Relaxed structures from a DFT study of a Si vacancy near the interface of SiO2 on the polar faces of 4H-SiC

They can include metastable forms and reference structures, such as a clean host or a free molecule. Learned potentials proposed many of the starting structures, and made any amorphous part.

A periodic cell (C91H8O63Si119, charge +2), relaxed in HSE06:
281
Lattice="11.0972 0 0 -0.4268 11.089 0 -0.8096 0.6209 25.9901" pbc="T T T"
O 9.665 5.678 0.392
C 4.165 4.65 0.529
C 3.228 7.612 0.647
C 8.01 1.026 0.738
C 4.981 1.647 0.652
C 7.141 3.927 0.742
C 10.867 0.05 0.787
C 1.954 2.345 0.765
C 10.107 2.971 0.808
C 1.119 5.23 0.754
C 6.385 6.977 0.83
C 0.178 8.227 0.762
C 8.186 8.827 0.83
C 5.316 9.836 0.784
C 2.34 10.539 0.753
Si 2.856 5.835 1.201
Si 3.688 2.898 1.258
Si 8.861 4.232 1.318
Si 5.842 5.16 1.327
Si -0.1 6.503 1.347
Si 1.921 8.802 1.344
Si 7.014 10.346 1.308
Si 1.492 0.63 1.397
Si 6.643 2.185 1.354
Si 0.698 3.523 1.424
Si 4.887 8.136 1.373
Si 9.977 9.433 1.408
Si 4.047 11.06 1.372
Si 9.683 1.308 1.525
C 7.54 7.661 1.519
C 7.846 7.369 2.965
C 2.778 5.842 3.125
C 6.623 2.171 3.222
C 3.65 2.9 3.167
C 8.784 4.404 3.164
C 5.746 5.114 3.188
C -0.247 6.553 3.181
C 4.883 8.088 3.223
C 1.911 8.803 3.216
C 7.046 10.336 3.191
C 4.051 11.044 3.239
C 1.492 0.664 3.262
C 9.627 1.389 3.338
C 0.656 3.596 3.273
C 10.02 9.531 3.254
Si 2.374 4.123 3.838
Si 7.447 5.624 3.767
Si 4.464 6.348 3.834
Si 1.505 7.071 3.821
Si 9.576 7.82 3.804
Si 6.565 8.625 3.83
Si 6.18 0.454 3.87
Si 3.204 1.184 3.869
Si 0.239 1.888 3.938
Si 8.325 2.648 3.865
Si 5.332 3.391 3.85
Si 10.478 4.838 3.87
Si 3.606 9.321 3.875
Si 0.639 10.029 3.886
Si 8.743 10.76 3.911
C 6.185 0.427 5.743
C 8.317 2.653 5.734
C 5.332 3.389 5.731
C 2.364 4.128 5.727
C 10.462 4.853 5.731
C 7.467 5.622 5.663
C 4.466 6.351 5.713
C 1.493 7.073 5.706
C 9.58 7.802 5.691
C 6.61 8.568 5.703
C 3.617 9.31 5.75
C 3.2 1.178 5.755
C 0.22 1.898 5.791
C 0.634 10.031 5.762
C 8.737 10.761 5.768
Si 8.745 4.379 6.344
Si 5.751 5.123 6.338
Si -0.212 6.581 6.343
Si 7.88 7.332 6.339
Si 1.498 0.67 6.409
Si 9.595 1.407 6.38
Si 6.605 2.15 6.372
Si 3.632 2.897 6.392
Si 0.658 3.632 6.376
Si 2.771 5.848 6.374
Si 4.894 8.072 6.366
Si 1.915 8.799 6.383
Si 10.02 9.53 6.379
Si 7.031 10.289 6.393
Si 4.05 11.034 6.396
C 9.586 1.398 8.238
C 6.596 2.133 8.241
C 0.656 3.636 8.24
C 8.741 4.369 8.212
C 5.746 5.122 8.212
C -0.204 6.59 8.21
C 7.874 7.339 8.203
C 4.902 8.072 8.246
C 1.492 0.674 8.282
C 3.628 2.892 8.273
C 2.77 5.851 8.258
C 1.919 8.799 8.26
C 10.02 9.534 8.253
C 7.024 10.283 8.269
C 4.048 11.027 8.277
Si 10.05 3.114 8.835
Si 7.005 3.866 8.821
Si 9.174 6.122 8.806
Si 7.886 0.924 8.91
Si 4.896 1.658 8.938
Si 1.922 2.408 8.921
Si 4.048 4.616 8.905
Si 1.063 5.354 8.898
Si 6.178 6.838 8.876
Si 3.201 7.572 8.909
Si 0.208 8.305 8.889
Si 8.307 9.05 8.892
Si 5.32 9.79 8.92
Si 2.344 10.527 8.913
Si -0.654 11.27 8.896
C 9.172 6.126 10.647
C 10.06 3.098 10.688
C 6.993 3.853 10.664
C 7.886 0.926 10.81
C 1.917 2.414 10.816
C 4.049 4.614 10.804
C 1.061 5.348 10.798
C 6.176 6.835 10.764
C 3.204 7.572 10.805
C 0.203 8.299 10.77
C 8.303 9.049 10.778
C 5.318 9.788 10.815
C 2.337 10.527 10.792
C -0.66 11.277 10.779
C 4.89 1.654 10.856
Si 8.741 4.36 11.08
Si 1.48 0.679 11.402
Si 9.595 1.429 11.446
Si 6.615 2.169 11.444
Si 0.611 3.626 11.449
Si 5.782 5.097 11.378
Si 2.774 5.847 11.444
Si -0.249 6.564 11.384
Si 7.891 7.302 11.376
Si 1.906 8.802 11.411
Si 10.022 9.546 11.384
Si 7.028 10.284 11.437
Si 3.61 2.905 11.496
Si 4.911 8.063 11.459
Si 4.03 11.002 11.48
C 8.747 4.341 12.8
C 10.022 9.559 13.247
C 1.481 0.679 13.255
C 5.825 5.083 13.253
C 2.791 5.858 13.344
C -0.278 6.532 13.277
C 7.908 7.271 13.265
C 1.885 8.796 13.28
C 7.024 10.284 13.323
C 9.589 1.453 13.415
C 6.628 2.182 13.367
C 0.569 3.626 13.396
C 4.927 8.055 13.396
C 4.024 10.982 13.399
C 3.588 2.922 13.453
Si 10.201 4.794 13.832
Si 7.646 5.438 13.779
Si 9.604 7.814 13.83
Si 8.363 2.884 13.861
Si 4.562 6.297 13.914
Si 1.427 7.071 13.882
Si 0.623 10.046 13.874
Si 8.736 10.774 13.922
Si 6.173 0.438 13.967
Si 3.162 1.147 13.964
Si 0.228 1.872 13.988
Si 5.356 3.417 13.952
Si 2.25 4.198 14.036
Si 6.673 8.527 13.953
Si 3.56 9.214 14.031
C 8.727 4.409 15.117
H 1.265 7.138 15.329
O 4.798 6.155 15.541
O 9.551 7.939 15.457
O 0.67 10.207 15.516
O 6.052 0.484 15.582
O 2.941 1.023 15.593
O 0.419 1.648 15.647
O 5.52 3.629 15.58
O 7.005 8.557 15.58
O 3.325 8.934 15.645
O 8.747 10.507 15.55
O 1.989 4.483 15.65
Si 8.502 8.995 16.118
Si 1.517 0.533 16.22
H 8.71 4.449 16.203
Si 5.184 4.908 16.513
H 10.364 1.745 17.11
Si 2.398 5.13 17.089
O 2.445 6.744 17.077
Si 3.067 8.242 17.107
Si 6.19 0.768 17.154
O 7.412 1.8 17.361
O 3.875 4.558 17.394
O 6.265 5.271 17.653
O 8.774 8.923 17.685
O 4.853 1.459 17.781
O 4.516 8.199 17.806
O 6.054 10.414 17.844
O 1.185 11.468 17.826
O 9.983 1.523 17.968
O 2.056 9.079 18.06
O 1.505 4.601 18.334
Si 8.582 2.145 18.415
O 8.716 3.76 18.585
Si 5.579 9.077 18.627
O 8.957 6.465 18.747
Si 8.391 7.975 18.931
Si 1.467 10.298 18.943
O 6.781 8.074 19.022
Si 4.535 2.234 19.175
Si 5.864 5.045 19.245
O 2.983 2.654 19.357
O 5.481 3.491 19.431
Si 8.679 5.07 19.534
Si 1.852 3.75 19.677
H 4.805 5.939 19.707
O 0.101 9.974 19.748
O 8.151 1.419 19.805
O 4.899 9.576 19.995
O 2.525 10.65 20.144
O 0.498 3.029 20.208
O 7.194 5.248 20.15
O 4.945 1.183 20.329
O 9.035 8.583 20.273
O 9.741 4.849 20.738
Si 4.064 10.768 20.659
O 2.324 4.737 20.919
Si 10.075 9.656 20.858
Si 8.661 1.128 21.294
Si -0.547 3.572 21.324
O 9.248 10.956 21.358
O 9.506 2.435 21.767
O 0.78 6.605 22
O -0.361 8.978 22.193
O 4.5 10.654 22.229
O 7.362 0.875 22.263
Si 1.564 5.21 22.269
O 0.378 4.119 22.576
Si 0.069 7.658 22.977
Si 5.626 11.45 23.076
O 2.55 5.487 23.548
O 9.812 7.018 23.742
O 5.268 1.485 23.919
O 1.177 7.944 24.137
O 4.195 3.7 24.238
O 9.777 2.01 24.339
O 8.762 4.538 24.304
O 6.153 10.497 24.291
O 2.649 1.593 24.389
O 5.125 6.011 24.438
O 6.86 8.094 24.367
O 4.043 8.218 24.375
O 2.438 10.123 24.35
O 0.015 11.22 24.355
O 8.705 10.327 24.515
Si 3.719 5.166 24.624
Si 4.115 2.197 24.755
Si 9.617 5.831 24.802
Si 2.51 8.575 24.792
Si 5.422 7.529 24.9
Si 7.311 9.585 24.903
Si 1.528 11.32 24.898
Si 9.657 11.607 24.924
Si 8.825 3.078 25.089
O 0.032 5.555 25.346
O 7.474 2.117 25.364
H 6.288 4.507 25.641
H 1.05 2.99 25.663
H -0.627 8.888 25.66
H 4.477 10.468 25.684

A periodic cell (C91H8O63Si119, charge +1, net moment 1 μB), relaxed in HSE06:
281
Lattice="11.0972 0 0 -0.4268 11.089 0 -0.8096 0.6209 25.9901" pbc="T T T"
O 9.674 5.672 0.384
C 4.165 4.648 0.525
C 4.983 1.648 0.657
C 7.14 3.931 0.746
C 3.22 7.618 0.655
C 10.867 0.053 0.785
C 8.003 1.033 0.75
C 1.956 2.345 0.769
C 10.109 2.975 0.812
C 1.121 5.232 0.758
C 6.341 6.969 0.829
C 0.179 8.23 0.766
C 8.197 8.873 0.824
C 5.322 9.833 0.794
C 2.341 10.54 0.758
Si 2.86 5.841 1.2
Si 3.69 2.901 1.255
Si 8.857 4.239 1.319
Si 5.847 5.177 1.319
Si -0.103 6.509 1.348
Si 1.92 8.799 1.345
Si 7.037 10.325 1.306
Si 1.49 0.629 1.395
Si 6.649 2.19 1.355
Si 0.698 3.525 1.425
Si 4.912 8.114 1.369
Si 9.961 9.429 1.396
Si 4.057 11.053 1.373
Si 9.677 1.309 1.524
C 7.559 7.644 1.523
C 7.835 7.384 3.033
C 2.782 5.843 3.129
C 6.622 2.172 3.227
C 3.652 2.903 3.169
C 8.786 4.401 3.168
C 5.755 5.119 3.19
C -0.242 6.553 3.183
C 4.883 8.091 3.232
C 1.912 8.805 3.22
C 7.044 10.335 3.202
C 4.051 11.046 3.243
C 1.491 0.663 3.264
C 9.628 1.387 3.341
C 0.658 3.596 3.277
C 10.017 9.524 3.254
Si 5.338 3.399 3.845
Si 2.377 4.126 3.834
Si 7.462 5.644 3.77
Si 4.473 6.356 3.829
Si 1.506 7.071 3.816
Si 9.558 7.807 3.805
Si 6.589 8.601 3.83
Si 6.185 0.448 3.866
Si 3.205 1.185 3.864
Si 0.237 1.887 3.934
Si 8.326 2.649 3.86
Si 10.478 4.84 3.866
Si 3.613 9.318 3.87
Si 0.632 10.024 3.88
Si 8.737 10.753 3.906
C 6.183 0.431 5.747
C 8.317 2.655 5.736
C 5.332 3.392 5.733
C 2.364 4.13 5.729
C 10.461 4.855 5.733
C 7.467 5.623 5.676
C 4.467 6.353 5.718
C 1.492 7.074 5.708
C 9.581 7.803 5.701
C 6.601 8.577 5.721
C 3.198 1.18 5.756
C 0.219 1.899 5.793
C 3.614 9.313 5.753
C 0.632 10.032 5.763
C 8.735 10.762 5.772
Si 8.742 4.381 6.342
Si 5.752 5.126 6.335
Si -0.214 6.585 6.34
Si 7.874 7.339 6.339
Si 1.497 0.67 6.403
Si 9.593 1.406 6.375
Si 6.604 2.151 6.367
Si 3.632 2.899 6.386
Si 0.657 3.634 6.371
Si 2.773 5.851 6.37
Si 4.896 8.077 6.365
Si 1.914 8.801 6.377
Si 10.018 9.53 6.375
Si 7.026 10.288 6.392
Si 4.049 11.035 6.39
C 9.585 1.4 8.24
C 6.596 2.136 8.243
C 0.655 3.637 8.241
C 8.741 4.37 8.217
C 5.744 5.123 8.216
C -0.205 6.591 8.214
C 7.873 7.341 8.21
C 1.491 0.675 8.282
C 3.627 2.893 8.275
C 2.769 5.852 8.26
C 4.897 8.074 8.252
C 1.917 8.8 8.262
C 10.019 9.536 8.257
C 7.023 10.288 8.275
C 4.046 11.029 8.278
Si 10.049 3.115 8.832
Si 7.004 3.868 8.819
Si 9.172 6.124 8.805
Si 7.884 0.926 8.908
Si 4.896 1.66 8.934
Si 1.921 2.409 8.916
Si 4.048 4.618 8.902
Si 1.062 5.355 8.894
Si 6.176 6.84 8.874
Si 3.199 7.573 8.907
Si 0.207 8.306 8.886
Si 8.305 9.053 8.89
Si 5.319 9.792 8.918
Si 2.342 10.528 8.909
Si -0.656 11.271 8.893
C 9.171 6.127 10.65
C 10.06 3.099 10.69
C 6.992 3.855 10.666
C 7.886 0.928 10.812
C 1.916 2.415 10.817
C 4.048 4.615 10.806
C 1.06 5.348 10.8
C 6.174 6.836 10.767
C 3.202 7.573 10.807
C 0.202 8.3 10.772
C 8.302 9.051 10.781
C 5.316 9.79 10.817
C 2.336 10.529 10.793
C -0.661 11.278 10.781
C 4.889 1.656 10.857
Si 8.74 4.361 11.078
Si 1.478 0.68 11.399
Si 9.594 1.431 11.443
Si 6.614 2.171 11.441
Si 0.61 3.627 11.445
Si 5.78 5.099 11.376
Si 2.772 5.848 11.442
Si -0.25 6.565 11.382
Si 7.89 7.304 11.374
Si 1.904 8.803 11.409
Si 10.02 9.547 11.382
Si 7.027 10.286 11.434
Si 3.609 2.906 11.492
Si 4.909 8.065 11.457
Si 4.029 11.004 11.477
C 8.746 4.341 12.8
C 10.021 9.56 13.248
C 1.48 0.68 13.255
C 5.824 5.084 13.254
C 2.79 5.859 13.344
C -0.279 6.533 13.278
C 7.907 7.271 13.266
C 1.884 8.797 13.281
C 7.023 10.285 13.323
C 9.588 1.454 13.416
C 6.627 2.183 13.368
C 0.568 3.627 13.397
C 4.925 8.056 13.397
C 4.023 10.983 13.4
C 3.587 2.923 13.454
Si 10.2 4.795 13.83
Si 7.645 5.439 13.777
Si 9.603 7.815 13.829
Si 8.362 2.885 13.86
Si 4.561 6.298 13.913
Si 1.426 7.072 13.881
Si 0.622 10.046 13.873
Si 8.735 10.775 13.922
Si 6.172 0.438 13.965
Si 3.161 1.148 13.963
Si 0.228 1.873 13.987
Si 5.354 3.418 13.95
Si 2.249 4.199 14.034
Si 6.671 8.527 13.952
Si 3.559 9.215 14.029
C 8.726 4.409 15.117
H 1.265 7.14 15.328
O 4.795 6.157 15.541
O 9.55 7.939 15.457
O 0.668 10.207 15.517
O 6.052 0.482 15.582
O 2.94 1.023 15.594
O 0.418 1.649 15.648
O 5.518 3.629 15.58
O 1.988 4.484 15.65
O 7.004 8.557 15.58
O 3.325 8.936 15.646
O 8.745 10.506 15.551
Si 8.501 8.994 16.116
Si 1.515 0.533 16.22
H 8.709 4.449 16.203
Si 5.183 4.909 16.512
H 10.361 1.747 17.103
Si 2.396 5.131 17.087
O 2.445 6.745 17.078
Si 3.067 8.243 17.107
Si 6.189 0.767 17.153
O 7.412 1.798 17.359
O 3.874 4.56 17.393
O 6.263 5.273 17.652
O 8.772 8.92 17.684
O 4.851 1.461 17.774
O 4.517 8.198 17.805
O 6.051 10.414 17.844
O 1.185 11.465 17.827
O 9.982 1.522 17.961
O 2.058 9.079 18.06
O 1.502 4.601 18.33
Si 8.581 2.141 18.416
O 8.712 3.757 18.581
Si 5.577 9.078 18.629
O 8.952 6.46 18.743
Si 8.39 7.973 18.931
Si 1.467 10.297 18.947
O 6.78 8.075 19.022
Si 4.531 2.232 19.17
Si 5.862 5.043 19.244
O 2.979 2.655 19.347
O 5.478 3.49 19.424
Si 8.678 5.066 19.534
Si 1.849 3.75 19.675
H 4.804 5.938 19.706
O 0.1 9.969 19.745
O 8.152 1.412 19.801
O 4.894 9.576 19.994
O 7.192 5.244 20.148
O 2.524 10.651 20.144
O 0.495 3.026 20.198
O 4.943 1.181 20.32
O 9.038 8.577 20.271
O 9.742 4.843 20.733
Si 4.063 10.769 20.667
O 2.321 4.736 20.912
Si 10.078 9.649 20.864
Si 8.657 1.12 21.296
Si -0.546 3.566 21.324
O 9.248 10.95 21.348
O 9.505 2.429 21.756
O 0.777 6.597 21.996
O -0.355 8.967 22.189
O 4.501 10.659 22.229
O 7.355 0.872 22.252
Si 1.566 5.207 22.272
O 0.382 4.108 22.567
Si 0.076 7.651 22.986
Si 5.631 11.442 23.091
O 2.551 5.474 23.542
O 9.818 7.011 23.741
O 5.272 1.482 23.922
O 1.189 7.938 24.13
O 4.191 3.692 24.234
O 9.783 2.018 24.335
O 8.772 4.537 24.3
O 6.165 10.483 24.282
O 2.657 1.586 24.39
O 5.124 6.003 24.402
O 6.861 8.09 24.387
O 4.041 8.203 24.377
O 2.434 10.117 24.35
O 0.02 11.229 24.353
O 8.708 10.345 24.477
Si 3.727 5.163 24.623
Si 4.12 2.193 24.765
Si 9.62 5.829 24.812
Si 2.517 8.572 24.807
Si 5.424 7.511 24.923
Si 7.33 9.582 24.923
Si 1.531 11.316 24.906
Si 9.657 11.611 24.922
Si 8.828 3.08 25.096
O 0.04 5.556 25.346
O 7.48 2.121 25.365
H 6.291 4.511 25.644
H 1.05 2.991 25.668
H -0.624 8.89 25.663
H 4.488 10.461 25.693

A periodic cell (C91H8O63Si119), relaxed in HSE06:
281
Lattice="11.0972 0 0 -0.4268 11.089 0 -0.8096 0.6209 25.9901" pbc="T T T"
O 9.673 5.68 0.385
C 4.167 4.649 0.524
C 4.984 1.65 0.662
C 3.223 7.628 0.665
C 10.867 0.053 0.787
C 7.997 1.037 0.757
C 1.957 2.346 0.774
C 10.112 2.978 0.816
C 7.138 3.931 0.753
C 1.123 5.234 0.764
C 6.323 6.954 0.824
C 0.181 8.233 0.774
C 8.207 8.891 0.821
C 5.32 9.839 0.784
C 2.341 10.541 0.763
Si 2.867 5.854 1.199
Si 3.693 2.905 1.255
Si 8.853 4.234 1.328
Si 5.853 5.19 1.318
Si 1.924 8.794 1.347
Si 7.043 10.29 1.315
Si 1.488 0.628 1.396
Si 6.653 2.191 1.359
Si 0.699 3.527 1.426
Si -0.099 6.514 1.354
Si 4.966 8.114 1.38
Si 9.95 9.423 1.392
Si 4.062 11.048 1.373
Si 9.669 1.305 1.523
C 7.409 7.789 1.611
C 2.789 5.84 3.132
C 7.849 7.372 3.074
C 6.622 2.17 3.232
C 3.655 2.903 3.171
C 8.789 4.391 3.174
C 5.765 5.121 3.195
C -0.23 6.552 3.188
C 4.875 8.086 3.243
C 1.914 8.805 3.225
C 7.049 10.344 3.211
C 4.053 11.045 3.246
C 1.493 0.661 3.267
C 9.632 1.383 3.344
C 0.662 3.595 3.28
C 10.016 9.515 3.257
Si 5.344 3.403 3.842
Si 2.381 4.127 3.83
Si 7.479 5.653 3.774
Si 4.48 6.359 3.827
Si 1.512 7.07 3.811
Si 9.551 7.791 3.808
Si 6.607 8.584 3.763
Si 6.192 0.443 3.864
Si 3.208 1.183 3.86
Si 0.238 1.885 3.929
Si 8.328 2.645 3.856
Si 10.479 4.84 3.863
Si 3.619 9.312 3.867
Si 0.629 10.018 3.876
Si 8.736 10.747 3.904
C 8.319 2.653 5.738
C 5.333 3.392 5.736
C 2.365 4.13 5.731
C 10.462 4.855 5.736
C 7.469 5.621 5.685
C 4.47 6.352 5.723
C 1.495 7.073 5.71
C 9.584 7.803 5.71
C 6.596 8.583 5.713
C 6.182 0.432 5.75
C 3.199 1.181 5.757
C 0.22 1.899 5.794
C 3.614 9.314 5.756
C 0.632 10.032 5.765
C 8.736 10.76 5.776
Si 8.742 4.382 6.339
Si 5.755 5.127 6.332
Si -0.214 6.586 6.337
Si 7.866 7.348 6.327
Si 1.498 0.669 6.398
Si 9.593 1.403 6.37
Si 6.605 2.15 6.362
Si 3.634 2.899 6.381
Si 0.659 3.634 6.366
Si 2.777 5.853 6.365
Si 4.905 8.082 6.355
Si 1.916 8.801 6.372
Si 10.018 9.528 6.372
Si 7.022 10.279 6.382
Si 4.051 11.034 6.385
C 9.586 1.399 8.241
C 6.597 2.136 8.245
C 0.657 3.636 8.241
C 8.743 4.369 8.22
C 5.745 5.123 8.22
C -0.203 6.59 8.217
C 7.873 7.341 8.211
C 1.492 0.675 8.283
C 3.628 2.893 8.276
C 2.77 5.851 8.262
C 4.897 8.073 8.254
C 1.917 8.8 8.263
C 10.02 9.536 8.26
C 7.024 10.289 8.277
C 4.047 11.028 8.28
Si 10.05 3.114 8.829
Si 7.005 3.868 8.816
Si 9.172 6.125 8.8
Si 7.885 0.924 8.903
Si 4.897 1.659 8.929
Si 1.922 2.408 8.912
Si 4.049 4.618 8.898
Si 1.063 5.355 8.89
Si 6.177 6.842 8.869
Si 3.201 7.573 8.902
Si 0.207 8.306 8.882
Si 8.305 9.053 8.885
Si 5.321 9.791 8.912
Si 2.344 10.527 8.904
Si -0.655 11.27 8.889
C 10.061 3.099 10.691
C 6.993 3.854 10.667
C 9.172 6.126 10.65
C 7.887 0.928 10.813
C 1.917 2.414 10.817
C 4.048 4.614 10.807
C 1.061 5.347 10.8
C 6.175 6.836 10.768
C 3.202 7.572 10.808
C 0.202 8.299 10.773
C 8.303 9.051 10.781
C 5.317 9.79 10.818
C 2.337 10.528 10.793
C -0.66 11.278 10.782
C 4.89 1.655 10.857
Si 8.742 4.36 11.075
Si 1.479 0.679 11.396
Si 9.595 1.43 11.438
Si 6.615 2.17 11.437
Si 0.611 3.626 11.441
Si 5.781 5.098 11.372
Si 2.773 5.847 11.438
Si -0.249 6.565 11.377
Si 7.891 7.304 11.369
Si 1.905 8.802 11.405
Si 10.021 9.546 11.378
Si 7.028 10.286 11.43
Si 3.61 2.906 11.488
Si 4.91 8.064 11.452
Si 4.03 11.003 11.473
C 8.747 4.341 12.798
C 10.022 9.559 13.248
C 1.48 0.679 13.255
C 5.825 5.083 13.254
C 2.791 5.858 13.344
C -0.278 6.532 13.277
C 7.908 7.271 13.265
C 1.884 8.797 13.281
C 7.024 10.284 13.323
C 9.589 1.453 13.417
C 6.628 2.182 13.368
C 0.569 3.626 13.397
C 4.926 8.056 13.396
C 4.024 10.983 13.4
C 3.587 2.922 13.455
Si 10.2 4.794 13.827
Si 7.645 5.438 13.774
Si 9.603 7.814 13.826
Si 8.363 2.884 13.857
Si 5.355 3.417 13.948
Si 4.561 6.298 13.909
Si 1.427 7.071 13.878
Si 6.672 8.527 13.948
Si 0.622 10.045 13.87
Si 8.736 10.774 13.92
Si 6.173 0.437 13.962
Si 3.161 1.147 13.961
Si 0.228 1.872 13.985
Si 2.25 4.198 14.031
Si 3.56 9.214 14.026
C 8.727 4.408 15.115
H 1.266 7.139 15.326
O 4.794 6.157 15.54
O 9.55 7.937 15.457
O 0.668 10.205 15.516
O 6.054 0.479 15.58
O 2.94 1.021 15.593
O 0.419 1.647 15.648
O 5.518 3.629 15.58
O 1.989 4.483 15.649
O 7.003 8.555 15.579
O 3.326 8.937 15.646
O 8.746 10.503 15.551
Si 8.501 8.991 16.114
Si 1.515 0.531 16.218
H 8.71 4.448 16.201
Si 5.182 4.91 16.509
H 10.358 1.747 17.095
Si 2.397 5.13 17.086
O 2.445 6.745 17.078
Si 3.069 8.243 17.105
Si 6.188 0.765 17.15
O 7.411 1.795 17.359
O 3.875 4.561 17.392
O 6.263 5.274 17.649
O 8.77 8.915 17.682
O 4.849 1.461 17.767
O 4.519 8.195 17.802
O 6.049 10.413 17.844
O 1.185 11.462 17.826
O 9.981 1.521 17.953
O 2.061 9.079 18.061
O 1.501 4.601 18.326
Si 8.581 2.136 18.417
O 8.709 3.754 18.578
Si 5.575 9.077 18.631
O 8.948 6.456 18.741
Si 8.391 7.97 18.932
Si 1.467 10.295 18.949
O 6.78 8.076 19.022
Si 4.528 2.23 19.165
Si 5.862 5.04 19.242
O 2.978 2.656 19.341
O 5.478 3.487 19.415
Si 8.678 5.061 19.534
Si 1.846 3.751 19.676
H 4.804 5.934 19.704
O 0.099 9.963 19.742
O 8.155 1.405 19.798
O 4.886 9.574 19.99
O 7.191 5.24 20.145
O 2.523 10.652 20.144
O 0.492 3.023 20.189
O 4.942 1.178 20.31
O 9.042 8.571 20.268
O 9.742 4.836 20.728
Si 4.062 10.769 20.672
O 2.317 4.737 20.908
Si 10.082 9.641 20.87
Si 8.654 1.112 21.299
Si -0.544 3.56 21.324
O 9.248 10.944 21.339
O 9.506 2.422 21.748
O 0.77 6.588 21.997
O 7.348 0.869 22.241
O -0.347 8.959 22.186
O 4.501 10.661 22.227
Si 1.567 5.203 22.277
O 0.387 4.096 22.561
Si 0.081 7.645 22.999
Si 5.634 11.435 23.104
O 2.553 5.462 23.539
O 9.82 7.013 23.744
O 5.272 1.48 23.92
O 1.202 7.932 24.127
O 4.189 3.685 24.232
O 9.782 2.025 24.336
O 8.779 4.543 24.299
O 2.427 10.111 24.348
O 6.172 10.47 24.272
O 2.663 1.579 24.391
O 5.123 6 24.373
O 6.861 8.087 24.4
O 4.041 8.194 24.378
O 0.021 11.238 24.354
O 8.704 10.36 24.457
Si 3.734 5.161 24.626
Si 4.123 2.19 24.775
Si 9.616 5.837 24.828
Si 2.525 8.57 24.827
Si 5.425 7.499 24.94
Si 7.339 9.579 24.942
Si 1.531 11.312 24.914
Si 9.653 11.614 24.926
Si 8.828 3.086 25.102
O 0.04 5.561 25.348
O 7.478 2.137 25.365
H 1.05 2.99 25.672
H 6.292 4.511 25.651
H -0.621 8.89 25.672
H 4.476 10.48 25.685
